Relaxed structures from a DFT study of one NH3 molecule in organosilicate glass (SiCOH) with two methyl groups to three Si (modelled as Si27C18O45H54)

They can include metastable forms, forms that only their symmetry keeps from distorting, and reference structures, such as a clean host or a free molecule. Many lattices were held, and may come from another functional. Learned potentials proposed many of the starting structures, and made any amorphous part.

A cell of the film with one added NH3 (18 C, 57 H, 1 N, 45 O and 27 Si atoms), relaxed in r2SCAN+rVV10:
148
Lattice="12.1381 -0.1756 0.0355 -0.1779 12.2876 0.3125 0.0369 0.3095 12.2571" pbc="T T T"
O 11.988 0.737 0.11
O 1.112 7.209 0.189
H 10.809 5.062 0.414
C 4.37 10.607 0.419
H 3.88 9.628 0.49
O 1.91 11.932 0.672
H 9.212 3.143 0.789
H 5.384 10.514 0.817
O 4.211 1.063 0.946
C 9.769 2.217 0.947
Si 10.684 9.331 0.976
H 9.052 1.414 1.14
Si 5.629 1.77 1.234
O 7.109 4.609 1.187
O 4.518 6.724 1.264
H 8.309 8.933 1.346
O 11.769 10.521 1.269
H 8.664 10.666 1.327
Si 3.377 11.855 1.334
H 12.05 4.29 1.399
C 11.364 5.141 1.353
Si 0.137 6.898 1.456
O 11.224 7.951 1.621
O 6.708 0.636 1.681
C 9.031 9.692 1.664
H 10.371 2.346 1.852
H 10.645 5.048 2.173
O 5.543 2.892 2.409
Si 6.526 4.185 2.665
Si 4.865 6.742 2.837
O 1.044 6.843 2.797
H 9.035 9.698 2.757
O 3.244 11.495 2.912
O 6.488 10.537 3.059
O 5.832 8.006 3.156
O 5.619 5.387 3.268
Si 6.86 12.092 3.339
O 8.61 -0.04 3.357
O 2.183 9.148 3.4
H 11.477 12.151 3.508
H 8.405 2.893 3.621
H 8.66 4.648 3.707
O 3.513 6.87 3.706
C 7.913 3.853 3.811
Si 2.062 7.577 3.797
H 1.151 1.24 3.934
H 11.086 10.483 3.907
Si 5.917 9.362 4.021
Si 3.024 10.375 4.046
H 0.896 2.982 4.185
O 6.139 0.325 4.261
H 2.516 2.29 4.322
H 10.82 6.135 4.308
C 11.117 11.5 4.309
C 1.455 2.103 4.528
O 4.452 9.79 4.561
H 7.567 3.862 4.846
H 10.667 7.823 4.815
Si 9.47 12.014 4.917
H 11.85 11.501 5.122
C 10.81 6.798 5.177
O 1.51 7.458 5.303
O 6.895 9.175 5.291
O 2.269 11.001 5.321
O 9.686 1.134 5.42
H 9.946 6.536 5.796
Si 5.896 0.319 5.879
H 10.078 4.145 5.924
O 8.879 10.83 5.87
H 7.514 2.077 6.1
Si 0.233 6.842 6.107
O 4.315 0.189 6.154
Si 1.22 1.867 6.341
H 5.873 2.715 6.255
O 0.58 5.283 6.446
C 6.536 1.892 6.546
Si 7.539 10.129 6.462
Si 2.763 11.655 6.743
Si 10.207 1.855 6.791
C 9.767 3.638 6.841
O 6.466 11.3 6.833
O 1.835 0.461 6.877
O 11.813 1.688 6.86
H 8.697 3.803 6.994
H 3.747 5.485 6.963
O 1.98 3.103 7.093
O 0.108 7.696 7.476
H 6.644 1.91 7.631
Si 1.551 4.597 7.568
H 8.624 8.284 7.579
H 10.308 4.099 7.675
H 3.784 9.667 7.719
C 3.071 5.612 7.815
H 2.826 6.675 7.897
C 7.935 9.072 7.901
O 9.513 1.096 8.043
C 2.985 10.355 8.016
H 2.065 9.778 8.14
H 7.028 8.594 8.281
H 4.661 3.126 8.365
H 3.615 5.34 8.725
H 8.409 9.631 8.712
O 0.638 4.461 8.917
H 3.242 10.787 8.989
Si 12.027 7.751 9.094
N 5.254 3.205 9.191
H 9.639 7.179 9.284
O 11.859 9.361 9.293
H 6.975 11.768 9.407
Si 9.425 0.367 9.478
H 10.669 5.757 9.544
H 5.218 2.303 9.664
H 7.471 4.337 9.711
C 10.57 6.829 9.74
O 10.122 11.28 9.696
H 4.798 3.862 9.824
O 1.25 7.458 9.818
H 2.971 2.741 9.866
H 1.61 1.637 10.008
H 7.146 0.927 10.131
C 7.497 12.281 10.221
H 6.325 7.759 10.253
Si 0.922 3.942 10.438
Si 11.261 10.377 10.386
C 2.078 2.522 10.455
O 10.058 1.319 10.627
H 8.207 5.674 10.625
C 7.896 4.626 10.677
H 10.475 6.976 10.821
H 8.79 4.021 10.853
O 0.285 11.504 10.989
O 11.632 3.362 11.145
H 7.446 11.652 11.117
Si 1.837 6.805 11.168
O 3.427 7.075 11.165
O 1.539 5.216 11.252
C 6.141 7.946 11.316
H 5.876 8.999 11.436
H 2.396 2.275 11.472
O 5.27 5.265 11.641
O 10.614 9.507 11.604
H 4.469 11.18 11.615
Si 10.89 2.065 11.796
Si 4.828 6.814 11.932
H 7.082 7.77 11.851
Si 6.624 4.401 11.972
O 6.19 2.825 12.143
Si 0.414 12.069 12.517

A cell of the film with one added NH3 (18 C, 57 H, 1 N, 45 O and 27 Si atoms), relaxed in r2SCAN+rVV10:
148
Lattice="12.1381 -0.1756 0.0355 -0.1779 12.2876 0.3125 0.0369 0.3095 12.2571" pbc="T T T"
O 11.962 0.731 0.117
O 1.1 7.202 0.205
H 10.791 5.064 0.448
C 4.359 10.621 0.428
H 3.861 9.645 0.488
O 1.901 11.957 0.683
H 9.208 3.16 0.78
H 5.37 10.517 0.831
C 9.739 2.219 0.935
O 4.209 1.075 0.969
Si 10.692 9.325 0.989
H 8.999 1.431 1.105
Si 5.637 1.775 1.233
O 7.113 4.621 1.153
O 4.53 6.711 1.258
H 8.313 8.938 1.345
O 11.778 10.515 1.279
H 8.676 10.669 1.32
Si 3.368 11.868 1.346
H 12.03 4.282 1.429
C 11.351 5.138 1.385
Si 0.134 6.892 1.479
O 11.226 7.949 1.647
O 6.714 0.633 1.665
C 9.037 9.695 1.665
H 10.329 2.322 1.852
H 10.634 5.051 2.208
O 5.58 2.899 2.408
Si 6.559 4.199 2.642
Si 4.881 6.74 2.829
O 1.052 6.833 2.812
H 9.032 9.707 2.757
O 3.231 11.499 2.921
O 6.499 10.537 3.048
O 5.838 8.012 3.143
O 5.652 5.394 3.26
Si 6.865 12.094 3.328
O 8.612 -0.031 3.356
O 2.193 9.14 3.409
H 11.481 12.124 3.5
H 8.467 2.927 3.568
H 8.705 4.684 3.651
O 3.53 6.862 3.701
C 7.968 3.881 3.766
Si 2.079 7.568 3.804
H 1.093 1.273 3.943
H 11.08 10.464 3.923
Si 5.926 9.365 4.012
Si 3.028 10.372 4.051
O 6.129 0.323 4.239
H 0.886 3.017 4.22
H 2.49 2.282 4.324
H 10.845 6.106 4.324
C 11.117 11.487 4.31
C 1.427 2.12 4.543
O 4.462 9.795 4.554
H 7.64 3.887 4.807
H 10.699 7.806 4.793
Si 9.473 12.017 4.915
H 11.851 11.496 5.122
C 10.836 6.789 5.178
O 1.538 7.446 5.314
O 6.902 9.179 5.284
O 2.28 10.991 5.334
O 9.702 1.138 5.415
H 9.969 6.544 5.8
Si 5.895 0.331 5.859
H 10.087 4.141 5.942
O 8.877 10.839 5.87
H 7.526 2.077 6.044
O 4.314 0.214 6.146
Si 0.255 6.842 6.117
H 5.892 2.73 6.212
Si 1.213 1.868 6.356
C 6.553 1.906 6.505
O 0.594 5.285 6.468
Si 7.534 10.138 6.456
Si 2.774 11.664 6.747
Si 10.205 1.847 6.798
O 6.457 11.309 6.816
O 1.833 0.46 6.875
O 11.81 1.683 6.889
C 9.763 3.629 6.852
H 8.692 3.793 6.991
H 3.757 5.478 6.991
O 1.981 3.098 7.111
O 0.124 7.707 7.478
H 6.673 1.938 7.589
Si 1.559 4.592 7.591
H 8.619 8.302 7.581
H 10.293 4.088 7.695
H 3.802 9.685 7.737
C 3.084 5.598 7.847
H 2.842 6.661 7.941
C 7.926 9.087 7.901
O 9.5 1.072 8.035
C 3.014 10.385 8.037
H 2.093 9.819 8.197
H 7.021 8.605 8.28
H 4.639 3.052 8.357
H 8.398 9.649 8.711
H 3.629 5.312 8.752
O 0.638 4.458 8.934
H 3.298 10.838 8.992
Si 12.023 7.755 9.094
N 5.236 3.115 9.181
H 9.636 7.173 9.239
O 11.857 9.366 9.297
H 6.962 11.766 9.421
Si 9.415 0.363 9.481
H 10.668 5.759 9.529
H 5.186 2.208 9.645
H 7.446 4.289 9.682
C 10.558 6.832 9.717
O 10.11 11.273 9.721
H 4.79 3.772 9.82
O 1.234 7.456 9.833
H 2.96 2.736 9.887
H 1.6 1.633 10.032
H 7.14 0.943 10.119
H 6.324 7.75 10.242
C 7.486 12.289 10.228
Si 11.261 10.374 10.398
C 2.068 2.518 10.477
Si 0.915 3.94 10.456
O 10.052 1.332 10.612
C 7.875 4.609 10.637
H 8.17 5.66 10.556
H 8.778 4.022 10.821
H 10.44 6.984 10.795
O 0.284 11.505 10.998
H 7.429 11.676 11.135
O 11.623 3.366 11.161
Si 1.825 6.803 11.182
O 3.414 7.077 11.171
O 1.532 5.214 11.269
C 6.13 7.944 11.302
H 5.857 8.997 11.412
H 2.387 2.274 11.494
O 5.26 5.261 11.617
O 10.63 9.494 11.617
H 4.466 11.201 11.626
Si 10.873 2.066 11.797
H 7.068 7.78 11.845
Si 6.615 4.4 11.947
Si 4.822 6.809 11.921
O 6.182 2.825 12.134
Si 0.408 12.073 12.525

A cell of the film (18 C, 54 H, 45 O and 27 Si atoms), relaxed in r2SCAN+rVV10:
144
Lattice="12.1381 -0.1756 0.0355 -0.1779 12.2876 0.3125 0.0369 0.3095 12.2571" pbc="T T T"
O 12.048 0.651 0.174
O 1.183 7.207 0.196
H 10.846 5.126 0.344
C 4.422 10.554 0.425
Si 0.365 11.639 0.383
H 3.969 9.555 0.45
H 9.312 3.164 0.611
C 9.844 2.237 0.831
H 5.439 10.48 0.821
O 1.903 11.746 0.787
H 9.104 1.444 0.988
O 4.147 0.952 1.085
O 7.164 4.426 1.087
Si 10.733 9.171 1.18
Si 5.563 1.688 1.277
H 12.048 4.22 1.263
C 11.412 5.108 1.279
O 4.637 6.621 1.283
O 11.691 10.476 1.417
Si 3.389 11.713 1.407
Si 0.273 6.798 1.486
H 8.577 10.278 1.508
O 6.676 0.594 1.74
H 8.435 8.522 1.665
H 10.376 2.381 1.776
O 11.44 7.88 1.849
C 9.068 9.384 1.903
H 10.697 5 2.102
O 5.514 2.866 2.397
Si 6.632 4.056 2.603
O 1.243 6.551 2.766
Si 5.032 6.642 2.844
H 9.1 9.476 2.992
O 3.315 11.292 2.971
O 5.934 7.954 3.149
O 5.888 5.34 3.247
O 6.479 10.517 3.163
H 8.529 2.664 3.333
O 2.313 8.892 3.325
H 11.792 -0.061 3.376
Si 6.874 12.072 3.401
H 0.009 2.433 3.495
H 1.454 3.45 3.618
O 8.469 12.203 3.631
C 8.008 3.552 3.701
O 3.691 6.66 3.744
H 8.738 4.364 3.794
Si 2.22 7.333 3.776
H 11.184 10.538 3.933
Si 5.969 9.274 4.073
Si 3.063 10.131 4.054
C 0.569 3.099 4.16
O 6.243 0.357 4.367
H 12.083 3.797 4.411
H 10.913 6.178 4.393
C 11.164 11.526 4.398
O 4.487 9.601 4.626
H 7.633 3.322 4.703
H 10.798 7.881 4.851
Si 9.471 11.99 4.91
C 10.924 6.866 5.245
O 1.66 7.259 5.28
O 6.952 9.075 5.336
O 2.202 10.68 5.293
H 11.807 11.481 5.281
O 1.953 0.938 5.356
O 9.613 1.107 5.425
Si 1.065 2.238 5.713
O 8.881 10.792 5.842
Si 5.828 0.191 5.944
H 10.057 6.639 5.875
H 10.118 4.096 6.185
Si 0.349 6.904 6.171
Si 2.479 11.919 6.324
H 5.733 2.592 6.37
O 4.077 12.172 6.379
Si 7.578 10.066 6.485
O 11.909 1.595 6.629
O 1.983 3.197 6.659
O 0.542 5.389 6.727
Si 10.296 1.719 6.775
H 3.743 5.628 6.773
C 6.209 1.736 6.861
H 7.287 1.911 6.912
O 6.475 11.206 6.867
C 9.799 3.473 7.026
H 8.718 3.59 7.148
O 0.327 7.923 7.435
Si 1.689 4.539 7.523
H 8.866 8.378 7.633
C 3.261 5.471 7.744
H 5.821 1.676 7.883
H 10.29 3.86 7.925
C 8.051 9.047 7.929
H 0.721 11.313 7.899
O 9.798 0.797 8.011
C 1.791 11.528 7.975
H 3.096 6.451 8.203
H 7.206 8.434 8.257
H 3.956 4.912 8.382
H 2.272 10.65 8.417
H 1.913 12.37 8.664
H 8.403 9.649 8.771
O 0.995 4.132 8.935
H 9.886 6.743 8.89
Si -0.001 7.921 9.021
H 11.083 5.547 9.42
O 11.737 9.278 9.409
Si 9.528 0.324 9.531
C 10.772 6.592 9.515
H 7.027 11.884 9.498
H 7.227 4.12 9.579
O 1.361 7.517 9.818
C 7.731 0.232 9.906
H 7.267 1.224 9.888
O 9.996 11.128 10.029
H 2.253 1.638 10.322
H 6.461 7.696 10.288
H 3.481 2.919 10.374
H 8.203 5.312 10.446
O 10.262 1.359 10.536
Si 1.232 3.861 10.516
C 7.75 4.318 10.522
H 8.554 3.583 10.617
H 10.474 6.772 10.555
Si 11.197 10.215 10.591
C 2.523 2.591 10.792
O 0.25 11.341 11.134
O 11.932 3.267 11.186
O 1.673 5.262 11.215
Si 1.943 6.85 11.168
O 3.53 7.141 11.196
H 7.396 12.107 11.222
C 6.287 7.839 11.359
H 6.073 8.897 11.528
O 5.265 5.192 11.612
H 4.51 11.178 11.634
Si 11.056 2.035 11.775
O 10.654 9.282 11.812
H 2.68 2.406 11.857
Si 6.554 4.236 11.914
Si 4.917 6.757 11.941
H 7.219 7.596 11.884
O 6.051 2.69 12.131

A cell of the film (18 C, 54 H, 45 O and 27 Si atoms), relaxed in r2SCAN+rVV10:
144
Lattice="12.1381 -0.1756 0.0355 -0.1779 12.2876 0.3125 0.0369 0.3095 12.2571" pbc="T T T"
H 10.81 5.132 0.301
C 4.434 10.598 0.533
H 9.274 3.136 0.627
H 3.979 9.601 0.584
O 1.925 11.823 0.651
C 9.833 2.215 0.809
H 9.114 1.405 0.974
Si 10.658 9.315 0.987
H 5.438 10.542 0.963
O 4.129 1.04 1.051
O 7.114 4.545 1.096
O 4.641 6.811 1.222
Si 5.526 1.802 1.274
H 11.988 4.308 1.321
C 11.329 5.178 1.263
H 8.279 8.895 1.338
O 11.72 10.529 1.255
H 8.618 10.633 1.326
Si 0.135 6.91 1.434
Si 3.352 11.808 1.398
H 10.394 2.349 1.74
O 11.233 7.965 1.67
C 8.992 9.661 1.663
O 6.652 0.741 1.781
H 10.574 5.095 2.052
O 5.429 2.995 2.378
Si 6.537 4.193 2.601
O 1.064 6.758 2.757
Si 4.951 6.804 2.799
H 8.986 9.669 2.756
O 3.146 11.467 2.973
O 5.773 5.482 3.216
O 5.846 8.106 3.168
O 6.421 10.672 3.218
O 8.65 0.008 3.315
H 8.467 2.85 3.325
O 2.17 9.07 3.351
Si 6.87 12.216 3.435
H 11.48 11.866 3.508
O 3.566 6.829 3.627
C 7.89 3.689 3.726
Si 2.097 7.495 3.743
H 0.656 1.381 3.942
H 8.576 4.525 3.901
Si 5.87 9.424 4.094
Si 2.939 10.305 4.066
H 10.939 10.291 4.066
H 2.277 2.047 4.171
H 0.87 3.114 4.266
O 6.309 0.542 4.424
H 10.882 5.968 4.352
C 11.062 11.337 4.368
C 1.236 2.109 4.51
O 4.376 9.769 4.605
H 7.487 3.378 4.695
H 10.777 7.695 4.714
Si 9.455 12.026 4.913
C 10.892 6.702 5.163
H 11.797 11.348 5.178
O 1.59 7.357 5.262
O 2.126 10.845 5.345
O 9.763 1.164 5.372
O 6.818 9.207 5.382
H 10.021 6.518 5.801
O 4.2 0.121 5.932
O 8.745 10.94 5.894
Si 5.794 0.359 5.967
H 10.134 4.154 6.012
Si 0.316 6.783 6.098
Si 1.155 1.849 6.333
H 5.712 2.745 6.494
O 0.66 5.24 6.493
Si 7.454 10.194 6.529
Si 2.679 11.605 6.692
O 1.746 0.412 6.804
Si 10.185 1.845 6.791
H 8.613 3.77 6.839
H 3.788 5.528 6.754
C 9.695 3.615 6.856
O 6.341 11.325 6.919
O 11.788 1.734 6.97
C 6.148 1.858 6.966
O 2.029 3.029 7.042
H 7.219 2.012 7.109
O 0.196 7.693 7.432
Si 1.694 4.535 7.546
H 8.728 8.472 7.627
C 3.26 5.49 7.713
H 3.72 9.661 7.744
H 10.096 4.059 7.775
O 9.442 1.009 7.971
H 5.69 1.752 7.956
H 3.064 6.519 8.034
C 7.936 9.154 7.954
C 2.997 10.422 8.055
H 7.087 8.553 8.29
H 2.074 9.92 8.355
H 3.926 5.029 8.452
H 8.32 9.733 8.797
O 0.873 4.445 8.949
H 3.396 10.938 8.936
H 9.728 6.897 9.014
Si 12.049 7.714 9.045
O 11.776 9.308 9.258
Si 9.455 0.384 9.463
H 7.21 4.219 9.589
H 10.844 5.642 9.589
C 10.616 6.712 9.628
H 6.988 11.787 9.593
O 10.114 11.273 9.735
O 1.271 7.49 9.807
H 2.112 1.77 10.014
H 6.348 7.73 10.144
H 7.201 1.012 10.206
H 3.364 3.017 10.165
C 7.553 12.357 10.338
H 8.162 5.437 10.45
Si 11.237 10.318 10.385
O 10.195 1.422 10.463
Si 1.141 3.977 10.483
C 7.723 4.438 10.533
C 2.415 2.659 10.581
H 8.538 3.716 10.642
H 10.361 6.979 10.66
O 0.306 11.398 10.97
O 11.842 3.352 11.135
Si 1.872 6.89 11.177
O 3.453 7.21 11.176
C 6.201 7.938 11.208
O 1.63 5.298 11.303
H 5.968 9.001 11.317
H 7.546 11.793 11.278
H 2.603 2.362 11.616
O 5.224 5.295 11.612
O 10.594 9.454 11.613
Si 11.012 2.077 11.699
H 7.152 7.747 11.718
H 4.556 11.178 11.732
Si 6.521 4.35 11.918
Si 4.867 6.869 11.885
O 6.033 2.797 12.131
O 12.091 1.007 12.272
O 1.138 7.6 12.433
Si 0.431 12.006 12.479

A cell of the film with one added NH3 (18 C, 57 H, 1 N, 45 O and 27 Si atoms), relaxed in r2SCAN+rVV10:
148
Lattice="12.2926 -0.1886 -0.4651 -0.1906 12.2777 -0.1508 -0.4662 -0.141 12.1896" pbc="T T T"
O 9.941 8.129 -0.469
O 11.078 10.498 -0.254
O 5.144 8.943 -0.168
O 10.475 2.605 -0.026
Si 2.167 11.362 -0.005
Si 5.027 0.526 0.067
H 9.041 5.241 0.096
H 3.769 6.3 0.182
H 2.075 6.8 0.169
O 0.797 2.449 0.254
H 10.785 5.346 0.334
Si 3.605 8.72 0.294
H 8.73 12.122 0.341
O 3.571 0.061 0.6
O 5.44 3.655 0.626
O 7.955 2.754 0.741
Si 11.805 2.102 0.765
C 9.819 5.61 0.773
Si 9.645 7.416 0.963
O 7.129 10.224 0.986
Si 11.841 11.245 0.952
O 11.629 0.526 1.135
O 1.146 11.25 1.24
O 5.889 1.16 1.294
Si 6.489 2.683 1.411
O 8.129 7.81 1.437
H 9.713 5.073 1.718
O 3.467 8.938 1.887
O 10.673 8.049 2.082
Si 7.646 9.202 2.13
C 12.057 3.072 2.308
O 11.425 10.594 2.369
H -0.071 4.321 2.558
H 7.376 0.001 2.936
H 1.887 6.412 2.869
H 0.745 7.769 2.907
O 8.942 9.846 2.873
H 11.186 2.995 2.968
O 6.594 3.119 2.951
Si 10.513 9.404 3
H 2.508 0.503 3.08
H 3.558 3.429 3.07
O 6.469 8.955 3.185
H 0.64 2.887 3.315
C 1.625 7.338 3.393
Si 3.068 8.475 3.39
H 4.166 5.034 3.522
H 9.026 4.533 3.771
H 10.86 0.34 3.92
C 4.039 4.003 3.871
C 7.613 0.177 3.989
H 8.182 1.113 4.046
O 4.336 7.66 4.013
C 2.283 0.344 4.137
H 1.226 0.077 4.236
H 8.064 11.642 4.186
Si 5.671 3.272 4.302
O 2.764 9.816 4.253
O 6.747 6.63 4.371
H 1.344 7.063 4.416
Si 5.885 8.007 4.371
O 4.734 11.569 4.373
H 9.735 5.991 4.488
H 2.46 1.281 4.679
H 3.363 4.019 4.732
C 9.129 5.104 4.7
C 11.012 9.166 4.745
Si 3.157 11.321 4.728
H 11.778 1.331 4.833
N 11.041 0.63 4.881
Si 6.099 0.304 5.018
O 5.487 1.816 4.99
H 10.203 1.11 5.206
O 6.516 4.196 5.336
Si 7.452 5.527 5.335
H 10.411 8.405 5.252
H -0.224 9.071 5.274
H 10.89 10.121 5.272
H 9.675 4.48 5.416
C 5.956 8.858 5.987
H 5.323 9.747 5.958
H 6.97 9.174 6.243
O 2.983 11.394 6.338
O 6.498 -0.051 6.554
H 8.35 2.206 6.608
H 4.489 5.263 6.707
O 7.515 6.117 6.839
H 5.6 8.21 6.793
H 11.863 0.235 7.28
H 3.558 3.916 7.391
C 8.822 2.194 7.598
C 4.077 4.85 7.633
H 9.418 1.279 7.683
H 9.5 3.051 7.661
H 3.255 8.64 7.745
H 11.737 10.913 7.857
Si 3.177 11.078 7.911
H 3.337 5.558 8.024
H 1.594 9.202 7.985
Si 6.203 11.822 7.956
C 11.75 11.985 8.084
C 2.635 9.36 8.29
O 7.31 10.685 8.285
O 4.74 11.257 8.316
O 6.421 3.393 8.435
H 9.982 5.897 8.431
Si 7.604 6.474 8.42
O 7.613 8.087 8.563
H 11.042 -0.084 8.827
O 2.517 -0.091 8.886
Si 7.495 2.269 8.879
Si 5.385 4.555 8.891
O 6.73 0.841 9.011
C 9.147 5.762 9.127
O 6.258 5.91 9.154
H 9.044 4.694 9.334
H 11.433 7.723 9.328
Si 7.708 9.507 9.31
H 2.713 9.145 9.36
Si 1.156 0.331 9.652
H 0.637 4.926 9.718
H 11.43 3.96 9.798
O 9.233 9.759 9.789
O 1.236 1.924 9.976
H 0.035 9.425 10.044
H 9.409 6.249 10.07
C 11.738 8.462 10.076
O 8.096 2.655 10.35
O 4.67 4.104 10.275
C 0.14 4.46 10.575
O 6.721 9.512 10.582
H 2.585 6.786 10.883
Si 10.254 9.159 10.902
O 0.9 11.811 10.922
H 9.197 -0.212 11.078
H 7.445 -0.103 11.233
O 4.393 1.576 11.155
Si 1.084 3.003 11.183
H 0.022 5.224 11.349
H 0.103 8.152 11.258
Si 4.141 3.169 11.458
O 5.115 11.379 11.482
C 8.388 0.18 11.7
O 2.569 3.439 11.697
Si 8.492 2 11.793
O 2.255 9.758 11.779
Si 5.796 9.943 11.812
C 2.603 6.901 11.972

A cell of the film with one added NH3 (18 C, 57 H, 1 N, 45 O and 27 Si atoms), relaxed in r2SCAN+rVV10:
148
Lattice="12.2926 -0.1886 -0.4651 -0.1906 12.2777 -0.1508 -0.4662 -0.141 12.1896" pbc="T T T"
Si 6.248 10.078 -0.365
C 3.066 7.023 -0.151
O 11.056 10.452 -0.243
O 5.132 8.938 -0.145
Si 5.003 0.52 0.047
O 10.453 2.578 -0.029
Si 2.143 11.332 -0.033
H 8.988 5.229 0.057
H 2.064 6.795 0.225
O 0.777 2.449 0.301
H 10.727 5.293 0.337
H 3.757 6.29 0.279
Si 3.594 8.716 0.318
H 8.727 12.095 0.309
O 3.538 0.049 0.553
O 5.449 3.657 0.58
Si 11.767 2.069 0.786
O 7.943 2.713 0.776
C 9.758 5.579 0.754
Si 9.615 7.387 0.94
O 7.112 10.228 0.998
Si 11.826 11.21 0.951
O 11.604 0.485 1.116
O 1.129 11.223 1.215
O 5.837 1.162 1.289
Si 6.459 2.678 1.408
O 8.107 7.806 1.413
H 9.617 5.042 1.694
O 3.446 8.984 1.905
O 10.653 8.012 2.056
Si 7.637 9.191 2.127
H 12.058 4.074 2.194
C 11.968 2.996 2.362
O 11.442 10.547 2.374
H 7.431 0.105 2.919
H 2.62 0.429 2.935
O 6.536 3.13 2.943
H 1.874 6.447 2.897
H 0.734 7.804 2.93
O 8.943 9.822 2.862
H 11.104 2.831 3.016
Si 10.508 9.363 2.978
H 3.534 3.483 3.115
O 6.475 8.937 3.196
H 0.575 2.85 3.354
C 1.613 7.375 3.418
Si 3.061 8.507 3.41
H 4.098 5.052 3.721
H 9.026 4.547 3.79
C 7.662 0.192 3.984
C 2.396 0.383 4.003
C 4.002 3.989 3.967
O 4.326 7.679 4.019
H 1.321 0.206 4.123
H 8.274 1.091 4.127
H 8.072 11.605 4.121
Si 5.651 3.263 4.323
O 2.773 9.844 4.292
H 2.645 1.353 4.449
O 6.721 6.614 4.397
H 1.336 7.101 4.442
Si 5.878 8.001 4.385
O 4.788 11.543 4.382
H 9.713 6.021 4.491
C 9.126 5.125 4.715
C 10.994 9.087 4.726
Si 3.195 11.364 4.695
H 3.336 3.888 4.832
Si 6.147 0.298 5.012
O 5.502 1.793 4.989
H 10.421 8.277 5.189
O 6.533 4.169 5.344
H -0.233 9.037 5.266
H 10.812 10 5.304
H 9.689 4.514 5.428
Si 7.442 5.514 5.355
C 5.957 8.852 6
H 5.334 9.748 5.973
H 0.973 2.374 6.133
H 6.974 9.156 6.257
O 2.958 11.537 6.3
O 6.557 -0.06 6.545
H 8.42 2.163 6.647
H 4.588 5.438 6.72
H 2.198 1.511 6.792
N 1.78 2.441 6.751
H 5.595 8.204 6.804
O 7.494 6.094 6.865
H 11.857 0.352 7.296
H 3.545 4.12 7.284
C 4.125 4.993 7.606
H 3.206 8.705 7.606
C 8.841 2.246 7.654
H 1.426 2.638 7.686
H 9.443 3.159 7.694
H 9.507 1.393 7.816
H 1.558 9.28 7.884
Si 3.166 11.139 7.86
Si 6.213 11.824 7.944
H 3.423 5.727 8.021
C 11.751 11.988 8.028
H -0.491 11.137 8.149
C 2.604 9.415 8.181
O 7.284 10.662 8.298
O 4.727 11.293 8.267
O 6.374 3.374 8.429
H 9.998 5.865 8.398
Si 7.615 6.451 8.445
O 7.606 8.066 8.581
H 11.026 -0.192 8.772
O 2.507 -0.056 8.877
Si 7.474 2.283 8.892
Si 5.372 4.569 8.881
O 6.747 0.833 9.006
C 9.18 5.753 9.118
O 6.303 5.871 9.222
H 2.691 9.165 9.244
H 11.412 7.712 9.302
Si 7.69 9.488 9.323
H 9.072 4.691 9.352
Si 1.133 0.323 9.646
H 11.414 3.967 9.835
H 0.63 4.915 9.752
O 9.217 9.75 9.792
O 1.174 1.911 10.004
H 9.469 6.255 10.044
C 11.72 8.454 10.046
H -0.005 9.426 10.004
O 4.596 4.099 10.23
O 8.037 2.671 10.38
C 0.128 4.455 10.61
O 6.706 9.493 10.597
Si 10.239 9.131 10.893
O 0.867 11.763 10.887
H 9.178 -0.209 11.041
H 2.6 6.738 10.953
O 4.38 1.566 11.129
H 7.426 -0.12 11.212
Si 1.057 2.991 11.222
H 0.107 8.152 11.214
Si 4.125 3.16 11.431
H 0.021 5.222 11.383
O 5.102 11.371 11.479
C 8.37 0.166 11.676
O 2.554 3.403 11.712
O 9.463 7.947 11.694
Si 8.462 1.986 11.8
O 2.241 9.729 11.762
